Relaxed structures from a DFT study of interstitial N at the coincidence interface of Si-terminated CoSi2(111) with N-terminated wurtzite AlN(000-1)

They can include metastable forms and reference structures, such as a clean host or a free molecule. Learned potentials proposed many of the starting structures, and made any amorphous part.

A periodic cell (Al52Co36N53Si72), relaxed in r2SCAN with the first 53 atoms held:
213
Lattice="11.2757 0 0 -5.6379 9.765 0 -1.1469 0.1713 22.6088" pbc="T T T"
Co 1.336 0.037 0.411
Co 5.09 0.062 0.425
Co 3.143 3.246 0.444
Co -0.554 3.274 0.433
Co -2.417 6.636 0.377
Co 5.113 6.554 0.401
Co 3.284 9.759 0.373
Co 6.971 3.286 0.582
Si -0.534 5.492 1.172
Si 3.195 5.456 1.185
Si 1.358 8.713 1.197
Si 5.07 2.213 1.343
Si 8.859 2.172 1.307
Si 6.989 5.485 1.274
Si 5.119 8.709 1.316
Si -2.42 8.757 1.317
Si 1.305 2.182 1.351
N 0.176 6.709 19.482
N 4.488 2.232 19.63
N 7.559 2.936 19.614
N -0.649 3.712 19.625
N 2.351 4.533 19.625
N 5.415 5.24 19.62
N -2.798 5.924 19.609
N 3.19 7.514 19.621
N -2.012 8.928 19.637
N 0.988 9.7 19.614
N 9.715 0.719 19.677
N 1.488 1.466 19.693
N -5.023 8.213 19.681
Al 6.229 1.706 20.177
Al 4.09 4 20.186
Al 7.144 4.7 20.184
Al -1.04 5.482 20.207
Al 1.856 6.281 20.202
Al -0.272 8.388 20.196
Al 3.259 0.918 20.273
Al -1.973 2.517 20.271
Al 1.117 3.248 20.291
Al 4.889 6.96 20.266
Al -3.301 7.631 20.295
Al 2.716 9.279 20.291
Al 0.179 0.21 20.4
Si 0.177 4.501 22.486
Si -5.459 7.832 22.547
Si 2.111 7.807 22.468
Si -1.71 7.852 22.473
Si -1.66 1.294 22.553
Si 2.057 1.276 22.568
Si 5.848 1.311 22.583
Si 3.943 4.515 22.59
Si -3.594 4.557 22.588
Co 0.189 6.721 22.59
Si 1.353 6.547 2.709
Si 5.103 6.544 2.746
Si -2.42 6.557 2.742
Si 3.239 9.774 2.748
Si 5.096 0.033 2.776
Si -0.527 3.249 2.771
Si 3.219 3.266 2.795
Si 6.971 3.262 2.845
Si -4.294 9.781 2.789
Co -0.508 5.456 3.417
Co 3.208 5.476 3.466
Co 6.971 5.469 3.523
Co 1.35 8.696 3.471
Co 1.355 2.168 3.597
Co 5.085 2.168 3.63
Co 8.876 2.151 3.556
Co -2.414 8.71 3.578
Co 5.093 8.694 3.585
Si -2.395 4.364 4.174
Si 1.353 4.357 4.274
Si 5.079 4.378 4.295
Si -4.299 7.629 4.334
Si -0.525 7.605 4.276
Si -0.519 1.091 4.369
Si 3.21 1.081 4.445
Si 6.997 1.075 4.351
Si 3.211 7.624 4.357
Si -0.486 5.414 5.709
Si 8.906 2.11 5.818
Si 3.19 5.482 5.766
Si 6.954 5.468 5.766
Si -2.405 8.681 5.846
Si 1.352 8.674 5.775
Si 1.381 2.131 5.873
Si 5.105 2.131 5.883
Si 5.085 8.723 5.871
Co -2.407 4.338 6.418
Co 1.394 4.357 6.578
Co 5.072 4.404 6.628
Co -0.469 7.534 6.579
Co -0.481 1.093 6.725
Co 3.149 7.627 6.745
Co -4.291 7.652 6.688
Co 7.07 1.042 6.764
Co 3.197 1.009 6.884
Si 7.011 3.29 7.095
Si -2.416 6.454 7.087
Si 3.23 3.215 7.247
Si -0.531 3.31 7.158
Si 5.066 6.574 7.153
Si -0.533 9.697 7.247
Si 1.315 6.429 7.502
Si 3.363 9.75 7.489
Si -4.326 9.745 7.666
Si -2.44 4.189 8.73
Si 5.205 3.709 8.8
Si 1.565 4.186 8.81
Si -0.904 7.453 8.759
Si 6.792 0.546 8.889
Si -4.648 7.468 8.931
Si -0.567 1.103 9.01
Si 2.901 7.581 9.033
Co 7.162 2.741 9.254
Co 5.002 5.878 9.261
Co -2.721 6.334 9.32
Co 3.383 2.521 9.41
Co -0.467 3.369 9.382
Co -1.195 9.654 9.417
N 1.768 8.903 9.739
Co 1.587 5.976 10.131
Co 3.564 9.557 10.131
Si 6.945 4.921 10.188
Si 5.457 1.775 10.345
Si -0.858 5.425 10.313
Co -4.987 9.55 10.322
Si 9.051 2.221 10.357
Si 3.56 4.528 10.4
Si 1.194 2.462 10.455
Si 4.868 7.71 10.523
Si -3.042 8.197 10.485
Si 0.259 8.415 10.506
Si 2.811 0.769 10.613
N 7.033 4.812 12.048
N 6.034 1.768 12.119
N -1.089 5.463 12.135
N 9.196 2.469 12.157
N 1.073 3.097 12.191
N 3.965 4.118 12.167
N 1.889 6.245 12.21
N 4.927 7.136 12.232
N -0.131 8.486 12.232
N 0.216 0.224 12.348
N -3.175 7.801 12.259
N 2.805 9.313 12.251
N 3.16 0.956 12.38
Al 7.434 3.016 12.63
Al -0.698 3.667 12.667
Al 5.31 5.342 12.701
Al -2.848 5.99 12.661
Al 9.748 0.704 12.769
Al 4.373 2.329 12.805
Al 2.243 4.519 12.79
Al 0.217 6.704 12.789
Al 3.137 7.557 12.764
Al -4.972 8.3 12.837
Al 1.112 9.835 12.776
Al -1.884 9.016 12.871
Al 1.442 1.417 12.965
N 7.508 2.997 14.567
N -0.695 3.716 14.589
N 5.356 5.261 14.613
N -2.869 5.973 14.583
N 9.731 0.75 14.689
N 4.473 2.276 14.685
N 2.303 4.479 14.676
N 0.155 6.739 14.671
N 3.196 7.505 14.674
N -5.003 8.231 14.722
N -1.963 8.995 14.726
N 1.032 9.788 14.662
N 1.471 1.479 14.805
Al 6.222 1.766 15.242
Al -2.015 2.488 15.212
Al 7.094 4.743 15.2
Al -1.144 5.459 15.198
Al 1.908 6.247 15.235
Al 2.782 9.271 15.238
Al 0.161 0.217 15.313
Al 3.212 0.985 15.313
Al 1.016 3.235 15.293
Al 4.053 4.024 15.26
Al 4.935 7.007 15.255
Al -3.278 7.717 15.265
Al -0.235 8.502 15.264
N 6.233 1.736 17.14
N -1.997 2.482 17.125
N 7.113 4.726 17.111
N -1.131 5.454 17.085
N 1.92 6.243 17.115
N -0.261 8.49 17.132
N 2.769 9.258 17.142
N 0.17 0.215 17.203
N 3.21 0.966 17.194
N 1.043 3.232 17.177
N 4.074 4 17.154
N 4.941 6.993 17.154
N -3.292 7.711 17.156
Al 0.171 6.721 17.633
Al 4.497 2.237 17.738
Al 7.552 2.972 17.716
Al -0.691 3.722 17.731
Al 2.334 4.506 17.733
Al 5.388 5.248 17.725
Al -2.842 5.96 17.716
Al 3.202 7.507 17.722
Al -1.998 8.964 17.742
Al 1.032 9.733 17.722
Al 9.712 0.727 17.766
Al 1.468 1.47 17.785
Al -5.026 8.23 17.776

A periodic cell (Al52Co36N53Si72), relaxed in r2SCAN with the first 53 atoms held:
213
Lattice="11.2757 0 0 -5.6379 9.765 0 -1.1469 0.1713 22.6088" pbc="T T T"
Co 1.336 0.037 0.411
Co 5.09 0.062 0.425
Co 3.143 3.246 0.444
Co -0.554 3.274 0.433
Co -2.417 6.636 0.377
Co 5.113 6.554 0.401
Co 3.284 9.759 0.373
Co 6.971 3.286 0.582
Si -0.534 5.492 1.172
Si 3.195 5.456 1.185
Si 1.358 8.713 1.197
Si 5.07 2.213 1.343
Si 8.859 2.172 1.307
Si 6.989 5.485 1.274
Si 5.119 8.709 1.316
Si -2.42 8.757 1.317
Si 1.305 2.182 1.351
N 0.176 6.709 19.482
N 4.488 2.232 19.63
N 7.559 2.936 19.614
N -0.649 3.712 19.625
N 2.351 4.533 19.625
N 5.415 5.24 19.62
N -2.798 5.924 19.609
N 3.19 7.514 19.621
N -2.012 8.928 19.637
N 0.988 9.7 19.614
N 9.715 0.719 19.677
N 1.488 1.466 19.693
N -5.023 8.213 19.681
Al 6.229 1.706 20.177
Al 4.09 4 20.186
Al 7.144 4.7 20.184
Al -1.04 5.482 20.207
Al 1.856 6.281 20.202
Al -0.272 8.388 20.196
Al 3.259 0.918 20.273
Al -1.973 2.517 20.271
Al 1.117 3.248 20.291
Al 4.889 6.96 20.266
Al -3.301 7.631 20.295
Al 2.716 9.279 20.291
Al 0.179 0.21 20.4
Si 0.177 4.501 22.486
Si -5.459 7.832 22.547
Si 2.111 7.807 22.468
Si -1.71 7.852 22.473
Si -1.66 1.294 22.553
Si 2.057 1.276 22.568
Si 5.848 1.311 22.583
Si 3.943 4.515 22.59
Si -3.594 4.557 22.588
Co 0.189 6.721 22.59
Si -2.418 6.55 2.741
Si 1.355 6.521 2.705
Si 5.086 6.507 2.742
Si 3.24 9.749 2.748
Si -0.529 3.231 2.772
Si 3.199 3.22 2.796
Si 6.961 3.245 2.84
Si -4.304 9.768 2.791
Si -0.555 9.777 2.775
Co -0.497 5.439 3.427
Co 8.865 2.133 3.538
Co 3.189 5.406 3.468
Co 6.967 5.458 3.515
Co 1.344 8.67 3.455
Co 1.329 2.145 3.634
Co 5.074 2.141 3.622
Co -2.433 8.697 3.587
Co 5.1 8.653 3.566
Si -2.397 4.353 4.125
Si 6.978 1.042 4.333
Si 1.334 4.316 4.338
Si 5.084 4.345 4.283
Si -0.535 7.592 4.268
Si 3.202 7.563 4.298
Si -0.548 1.038 4.376
Si -4.302 7.604 4.364
Si 3.193 1.067 4.46
Si -0.481 5.394 5.725
Si 8.865 2.047 5.782
Si 3.179 5.342 5.776
Si 6.971 5.434 5.756
Si 1.344 8.617 5.766
Si 5.092 8.617 5.841
Si 1.319 2.075 5.929
Si 5.091 2.086 5.878
Si -2.443 8.671 5.866
Co -2.393 4.291 6.344
Co 5.128 4.328 6.609
Co -0.512 7.536 6.552
Co 3.155 7.472 6.594
Co -0.629 0.938 6.732
Co 7.023 0.998 6.728
Co 1.317 4.312 6.756
Co -4.298 7.584 6.778
Co 3.179 1.009 6.872
Si -0.601 3.167 7.146
Si 7.069 3.22 7.056
Si -2.381 6.418 7.075
Si 5.037 6.486 7.153
Si 3.236 3.208 7.28
Si -0.543 9.68 7.267
Si 3.177 9.534 7.365
Si 1.26 6.477 7.475
Si -4.369 9.78 7.652
Si -2.381 4.297 8.607
Si 5.392 3.714 8.769
Si -0.798 7.473 8.808
Si 6.894 0.471 8.938
Si -0.677 1.191 8.946
Si 3.206 7.188 8.876
Si 1.76 4.323 9.014
Si -4.644 7.749 9.007
Co 7.363 2.699 9.26
Co -0.374 3.569 9.332
Co 5.257 5.929 9.301
Co -2.811 6.401 9.281
Co 3.544 2.606 9.442
Co -1.094 9.675 9.442
N 9.006 1.091 9.816
Co 1.23 6.526 9.933
Co 2.692 8.986 10.162
Co -4.885 9.73 10.233
Si 5.577 1.811 10.348
Si 7.09 4.861 10.257
Si -0.904 5.53 10.334
Si 1.17 2.469 10.426
Si 3.847 4.555 10.395
Si 9.257 2.649 10.485
Si 4.815 7.88 10.506
Si -2.927 8.276 10.476
Si 0.449 8.552 10.544
Si 2.899 0.858 10.601
N 6.086 1.83 12.142
N 7.088 4.839 12.1
N -2.033 2.566 12.236
N 1.09 3.142 12.178
N 4.021 4.199 12.167
N -1.085 5.522 12.158
N 1.889 6.277 12.201
N 4.949 7.215 12.2
N -3.157 7.866 12.247
N 0.205 0.285 12.28
N -0.139 8.564 12.264
N 2.748 9.32 12.273
N 3.185 1.024 12.382
Al 9.732 0.728 12.729
Al 7.461 3.061 12.706
Al -0.643 3.754 12.736
Al 5.362 5.426 12.707
Al -2.824 6.059 12.693
Al 6.727 0.112 12.822
Al 4.409 2.383 12.802
Al 2.264 4.564 12.755
Al 0.232 6.775 12.774
Al 3.132 7.573 12.751
Al -4.955 8.367 12.813
Al 1.447 1.463 12.941
Al -1.87 9.077 12.881
N 7.523 3.031 14.611
N -0.672 3.76 14.628
N 5.379 5.308 14.613
N -2.857 6.02 14.603
N 9.729 0.774 14.659
N 4.49 2.317 14.685
N 2.324 4.508 14.655
N 0.166 6.778 14.672
N 3.212 7.532 14.67
N -4.993 8.277 14.7
N -1.959 9.037 14.735
N 1.036 9.831 14.7
N 1.474 1.51 14.787
Al -1.996 2.513 15.221
Al 7.11 4.785 15.219
Al -1.128 5.506 15.214
Al 1.918 6.275 15.222
Al 2.787 9.294 15.239
Al 0.164 0.253 15.303
Al 3.218 1.025 15.308
Al 6.228 1.802 15.27
Al 1.043 3.268 15.294
Al 4.069 4.064 15.255
Al 4.947 7.049 15.253
Al -3.273 7.763 15.269
Al -0.231 8.534 15.27
N -1.987 2.495 17.129
N 7.12 4.747 17.121
N -1.126 5.476 17.095
N 1.926 6.259 17.108
N -0.258 8.508 17.138
N 2.777 9.275 17.143
N 0.173 0.236 17.195
N 3.213 0.99 17.191
N 6.236 1.758 17.158
N 1.055 3.251 17.177
N 4.082 4.023 17.151
N 4.95 7.016 17.151
N -3.291 7.734 17.158
Al 0.179 6.739 17.634
Al 4.499 2.257 17.741
Al 7.56 2.989 17.72
Al -0.682 3.739 17.731
Al 2.342 4.525 17.733
Al 5.394 5.269 17.727
Al -2.836 5.983 17.72
Al 3.207 7.522 17.72
Al -1.994 8.985 17.742
Al 1.036 9.749 17.723
Al 9.717 0.741 17.771
Al 1.473 1.488 17.785
Al -5.023 8.25 17.778

A slab (Al52Co36N53Si72, net moment 5 μB), relaxed in r2SCAN with the first 53 atoms held:
213
Lattice="11.2757 0 0 -5.6379 9.765 0 0 0 33.66" pbc="T T F"
N 0.176 6.709 13.651
N 9.715 0.719 13.846
N 4.488 2.232 13.799
N 7.559 2.936 13.782
N -0.649 3.712 13.794
N 2.351 4.533 13.793
N 5.415 5.24 13.789
N -2.798 5.924 13.778
N 3.19 7.514 13.79
N 6.253 8.213 13.85
N -2.012 8.928 13.806
N 0.988 9.7 13.783
N 1.488 1.466 13.862
Al 6.229 1.706 14.346
Al 3.259 0.918 14.441
Al 9.303 2.517 14.44
Al 4.09 4 14.354
Al 7.144 4.7 14.353
Al -1.04 5.482 14.376
Al 1.856 6.281 14.371
Al 4.889 6.96 14.434
Al -0.272 8.388 14.364
Al 1.117 3.248 14.46
Al -3.301 7.631 14.463
Al 2.716 9.279 14.459
Al 0.179 0.21 14.569
Si 2.111 7.807 16.637
Si -1.71 7.852 16.642
Si 2.057 1.276 16.737
Si 9.616 1.294 16.721
Si 0.177 4.501 16.654
Si 5.817 7.832 16.716
Si 5.848 1.311 16.752
Si 3.943 4.515 16.758
Si 7.682 4.557 16.756
Co 0.189 6.721 16.759
Co 0.189 0.208 17.189
Co 3.943 0.233 17.203
Co 7.775 0.165 17.151
Co -1.701 3.445 17.211
Co 1.996 3.418 17.222
Co 3.966 6.725 17.178
Co -3.564 6.808 17.154
Co 5.824 3.458 17.36
Si -1.681 5.663 17.95
Si 2.048 5.628 17.963
Si 0.211 8.884 17.974
Si 7.712 2.344 18.084
Si 0.158 2.354 18.128
Si 3.924 2.384 18.12
Si 5.842 5.656 18.052
Si -3.567 8.929 18.094
Si 3.972 8.88 18.094
N 1.905 6.213 4.175
N 1.897 6.211 5.269
N 1.024 3.195 6.486
N 4.107 3.963 6.496
N -1.131 5.447 6.495
N 4.983 6.959 6.479
N -0.256 8.504 6.489
N 2.777 9.248 6.476
N 0.159 0.183 6.623
N 3.2 0.994 6.588
N 6.262 1.699 6.634
N 9.288 2.485 6.59
N 7.096 4.71 6.631
N -3.25 7.72 6.616
Al 9.656 0.73 6.924
Al 1.463 1.49 6.928
Al 4.505 2.245 6.93
Al -0.657 3.735 6.892
Al 5.313 5.236 6.922
Al -2.814 5.925 6.936
Al 6.248 8.16 6.948
Al -1.937 9.035 6.918
Al 1.071 9.656 6.909
Al 7.581 2.955 6.995
Al 2.43 4.109 7.004
Al -0.165 6.825 6.998
Al 3.491 7.733 7.002
N 0.208 6.716 8.846
N 3.208 7.463 8.849
N 9.739 0.704 8.896
N 1.471 1.449 8.9
N 4.517 2.204 8.91
N 7.546 2.964 8.925
N -0.692 3.699 8.896
N 2.345 4.484 8.853
N 5.4 5.219 8.909
N -2.873 5.974 8.888
N 6.258 8.234 8.896
N -2.008 8.963 8.888
N 1.047 9.75 8.893
Al 0.184 0.213 9.446
Al 3.204 0.952 9.403
Al 6.241 1.709 9.437
Al 9.303 2.456 9.406
Al 1.03 3.205 9.389
Al 4.101 3.971 9.392
Al 7.115 4.721 9.434
Al -1.123 5.439 9.355
Al 1.926 6.22 9.399
Al 4.964 6.964 9.399
Al -3.296 7.723 9.429
Al -0.254 8.498 9.36
Al 2.772 9.244 9.389
N 9.298 2.455 11.348
N 1.068 3.213 11.336
N 4.08 3.977 11.338
N -1.116 5.455 11.282
N 1.929 6.23 11.297
N 4.945 6.987 11.338
N -0.27 8.473 11.289
N 2.778 9.235 11.329
N 0.181 0.209 11.377
N 3.205 0.951 11.353
N 6.24 1.712 11.362
N 7.127 4.712 11.356
N -3.302 7.708 11.353
Al 0.176 6.718 11.775
Al 9.721 0.71 11.904
Al 1.481 1.462 11.91
Al 4.497 2.216 11.866
Al 7.563 2.951 11.864
Al -0.67 3.712 11.85
Al 2.347 4.486 11.865
Al 5.391 5.232 11.86
Al -2.831 5.957 11.858
Al 3.209 7.492 11.864
Al 6.249 8.224 11.912
Al -1.999 8.958 11.866
Al 1.029 9.71 11.852
Si 7.717 0.202 19.549
Si -3.569 6.734 19.539
Si 0.19 6.722 19.491
Si 3.954 6.72 19.546
Si 0.188 0.207 19.579
Si 3.945 0.217 19.566
Si -1.698 3.458 19.564
Si 2.054 3.458 19.577
Si 5.826 3.465 19.633
Co -1.668 5.65 20.227
Co 2.048 5.651 20.236
Co 0.193 8.866 20.238
Co 7.715 2.363 20.342
Co 5.833 5.652 20.324
Co -3.567 8.893 20.34
Co 3.948 8.885 20.337
Co 0.18 2.375 20.362
Co 3.935 2.376 20.364
Si 2.064 1.292 21.113
Si 5.828 1.271 21.08
Si 9.584 1.286 21.109
Si 0.188 4.559 21.082
Si 3.934 4.568 21.072
Si 7.727 4.56 21.065
Si -1.682 7.802 21.082
Si 2.066 7.8 21.084
Si 5.83 7.806 21.099
Si 7.716 2.376 22.643
Si -1.677 5.64 22.571
Si 2.069 5.639 22.577
Si 5.836 5.638 22.631
Si -3.557 8.889 22.646
Si 0.198 8.881 22.578
Si 3.954 8.886 22.645
Si 0.195 2.381 22.661
Si 3.953 2.378 22.658
Co 2.074 1.294 23.409
Co 5.835 1.279 23.376
Co 9.592 1.29 23.406
Co 0.196 4.562 23.373
Co 3.945 4.56 23.369
Co 7.726 4.556 23.363
Co -1.673 7.799 23.372
Co 2.068 7.799 23.375
Co 5.837 7.805 23.397
Si 5.836 3.466 24.138
Si 0.196 0.206 24.169
Si 3.959 0.199 24.16
Si 7.709 0.198 24.16
Si -1.679 3.472 24.153
Si 2.071 3.475 24.158
Si -3.551 6.719 24.153
Si 0.197 6.72 24.163
Si 3.948 6.722 24.154
Si 2.078 1.293 25.706
Si 5.837 1.288 25.679
Si 9.595 1.292 25.703
Si 0.198 4.554 25.677
Si 3.953 4.552 25.674
Si 7.72 4.552 25.669
Si -1.676 7.802 25.676
Si 2.074 7.802 25.678
Si 5.837 7.804 25.697
Co 3.96 0.207 26.448
Co 7.715 0.208 26.449
Co -1.681 3.466 26.441
Co 2.079 3.467 26.446
Co 5.838 3.465 26.426
Co -3.557 6.717 26.442
Co 3.957 6.718 26.442
Co 0.2 0.208 26.455
Co 0.2 6.719 26.456
Si 0.198 2.386 27.1
Si 3.964 2.382 27.089
Si 7.712 2.383 27.088
Si -1.68 5.633 27.104
Si 2.079 5.635 27.106
Si 5.838 5.629 27.087
Si -3.554 8.883 27.102
Si 0.2 8.886 27.109
Si 3.953 8.884 27.103

A slab (Al52Co36N53Si72, net moment 8 μB), relaxed in r2SCAN with the first 53 atoms held:
213
Lattice="11.2757 0 0 -5.6379 9.765 0 0 0 33.66" pbc="T T F"
N 0.176 6.709 13.651
N 9.715 0.719 13.846
N 4.488 2.232 13.799
N 7.559 2.936 13.782
N -0.649 3.712 13.794
N 2.351 4.533 13.793
N 5.415 5.24 13.789
N -2.798 5.924 13.778
N 3.19 7.514 13.79
N 6.253 8.213 13.85
N -2.012 8.928 13.806
N 0.988 9.7 13.783
N 1.488 1.466 13.862
Al 6.229 1.706 14.346
Al 3.259 0.918 14.441
Al 9.303 2.517 14.44
Al 4.09 4 14.354
Al 7.144 4.7 14.353
Al -1.04 5.482 14.376
Al 1.856 6.281 14.371
Al 4.889 6.96 14.434
Al -0.272 8.388 14.364
Al 1.117 3.248 14.46
Al -3.301 7.631 14.463
Al 2.716 9.279 14.459
Al 0.179 0.21 14.569
Si 2.111 7.807 16.637
Si -1.71 7.852 16.642
Si 2.057 1.276 16.737
Si 9.616 1.294 16.721
Si 0.177 4.501 16.654
Si 5.817 7.832 16.716
Si 5.848 1.311 16.752
Si 3.943 4.515 16.758
Si 7.682 4.557 16.756
Co 0.189 6.721 16.759
Co 0.189 0.208 17.189
Co 3.943 0.233 17.203
Co 7.775 0.165 17.151
Co -1.701 3.445 17.211
Co 1.996 3.418 17.222
Co 3.966 6.725 17.178
Co -3.564 6.808 17.154
Co 5.824 3.458 17.36
Si -1.681 5.663 17.95
Si 2.048 5.628 17.963
Si 0.211 8.884 17.974
Si 7.712 2.344 18.084
Si 0.158 2.354 18.128
Si 3.924 2.384 18.12
Si 5.842 5.656 18.052
Si -3.567 8.929 18.094
Si 3.972 8.88 18.094
N 3.216 0.968 6.537
N 9.28 2.467 6.5
N -1.122 5.465 6.548
N 4.951 6.968 6.501
N -0.26 8.471 6.538
N 0.176 0.207 6.617
N 6.244 1.714 6.627
N 1.04 3.209 6.616
N 4.081 3.968 6.551
N 7.111 4.72 6.625
N 1.91 6.225 6.621
N -3.29 7.731 6.614
N 2.782 9.23 6.613
Al 9.705 0.783 6.947
Al 4.462 2.233 6.928
Al -0.749 3.721 6.897
Al 5.327 5.244 6.912
Al 0.121 6.737 6.909
Al 3.281 7.458 6.939
Al 6.202 8.173 6.949
Al -1.95 9.019 6.908
Al 1.001 9.681 6.949
Al 1.532 1.44 6.964
Al 7.609 2.947 6.953
Al 2.391 4.451 6.957
Al -2.806 5.96 6.951
N 9.731 0.691 8.894
N 1.466 1.464 8.904
N 4.523 2.202 8.908
N 7.544 2.968 8.904
N -0.668 3.696 8.882
N 2.34 4.465 8.897
N 5.394 5.22 8.902
N -2.875 5.972 8.891
N 0.197 6.717 8.888
N 3.206 7.483 8.887
N 6.259 8.24 8.896
N -2.011 8.961 8.887
N 1.062 9.745 8.892
Al -1.113 5.454 9.343
Al -0.262 8.475 9.348
Al 0.181 0.21 9.448
Al 3.212 0.951 9.394
Al 6.247 1.719 9.431
Al 9.299 2.458 9.382
Al 1.045 3.213 9.432
Al 4.093 3.964 9.385
Al 7.111 4.718 9.427
Al 1.918 6.223 9.403
Al 4.954 6.976 9.384
Al -3.296 7.723 9.428
Al 2.784 9.23 9.428
N 3.204 0.952 11.349
N 9.299 2.456 11.333
N 4.084 3.975 11.34
N -1.12 5.448 11.282
N 1.931 6.23 11.313
N 4.948 6.987 11.337
N -0.27 8.48 11.29
N 2.777 9.241 11.349
N 0.181 0.21 11.376
N 6.243 1.711 11.357
N 1.065 3.21 11.358
N 7.126 4.71 11.352
N -3.302 7.707 11.354
Al 0.175 6.718 11.764
Al 9.723 0.715 11.907
Al 1.483 1.459 11.916
Al 4.498 2.216 11.862
Al 7.564 2.951 11.859
Al -0.674 3.714 11.854
Al 2.351 4.488 11.864
Al 5.39 5.232 11.856
Al -2.831 5.955 11.854
Al 3.211 7.489 11.862
Al 6.249 8.222 11.91
Al -1.998 8.958 11.861
Al 1.026 9.711 11.857
Si 7.721 0.202 19.547
Si -3.568 6.733 19.537
Si 0.19 6.715 19.487
Si 3.954 6.722 19.547
Si 0.185 0.21 19.58
Si 3.942 0.217 19.561
Si -1.694 3.454 19.566
Si 2.047 3.455 19.58
Si 5.83 3.464 19.633
Co -1.668 5.646 20.225
Co 2.047 5.647 20.237
Co 0.191 8.861 20.226
Co 7.724 2.361 20.346
Co 5.834 5.652 20.325
Co -3.567 8.893 20.338
Co 3.948 8.888 20.343
Co 0.176 2.372 20.377
Co 3.931 2.374 20.362
Si 2.062 1.291 21.122
Si 5.83 1.267 21.052
Si 0.186 4.556 21.1
Si 3.933 4.568 21.067
Si 7.729 4.559 21.066
Si -1.682 7.801 21.071
Si 2.064 7.798 21.081
Si 5.83 7.808 21.103
Si 9.586 1.282 21.165
Si 7.744 2.381 22.647
Si -1.677 5.646 22.564
Si 2.059 5.64 22.574
Si 5.838 5.645 22.625
Si -3.56 8.888 22.64
Si 0.208 8.887 22.556
Si 3.951 8.891 22.65
Si 0.166 2.375 22.687
Si 3.945 2.374 22.654
Co 5.863 1.287 23.33
Co 2.052 1.284 23.421
Co 0.182 4.572 23.4
Co 3.938 4.564 23.36
Co 7.735 4.559 23.363
Co -1.662 7.804 23.358
Co 2.065 7.804 23.367
Co 5.835 7.82 23.401
Co 9.574 1.264 23.502
Si 3.97 0.223 24.116
Si 5.84 3.473 24.112
Si -3.556 6.723 24.133
Si 3.951 6.727 24.145
Si 0.2 0.198 24.246
Si 7.681 0.176 24.227
Si -1.683 3.47 24.181
Si 2.059 3.47 24.153
Si 0.201 6.726 24.182
Si 5.841 1.342 25.602
Si -1.683 7.802 25.609
Si 2.108 7.756 25.633
Si 2.079 1.267 25.728
Si 0.176 4.594 25.711
Si 3.947 4.585 25.654
Si 7.725 4.571 25.672
Si 5.805 7.786 25.691
Si 9.538 1.21 25.804
Co 4.038 0.312 26.389
Co 2.046 3.465 26.433
Co 5.857 3.474 26.402
Co 3.947 6.721 26.447
Co -3.558 6.76 26.418
Co -1.695 3.433 26.468
Co 0.202 6.814 26.516
Co 7.484 0.071 26.591
Co 0.248 0.155 26.579
Si 3.952 2.513 26.999
Si 7.688 2.347 27.112
Si 0.198 2.376 27.101
Si -1.688 5.636 27.115
Si 2.071 5.613 27.12
Si 5.846 5.626 27.086
Si 3.918 8.877 27.177
Si -3.387 8.836 27.349
Si -0.241 8.69 27.686
N -1.848 9.225 28.108
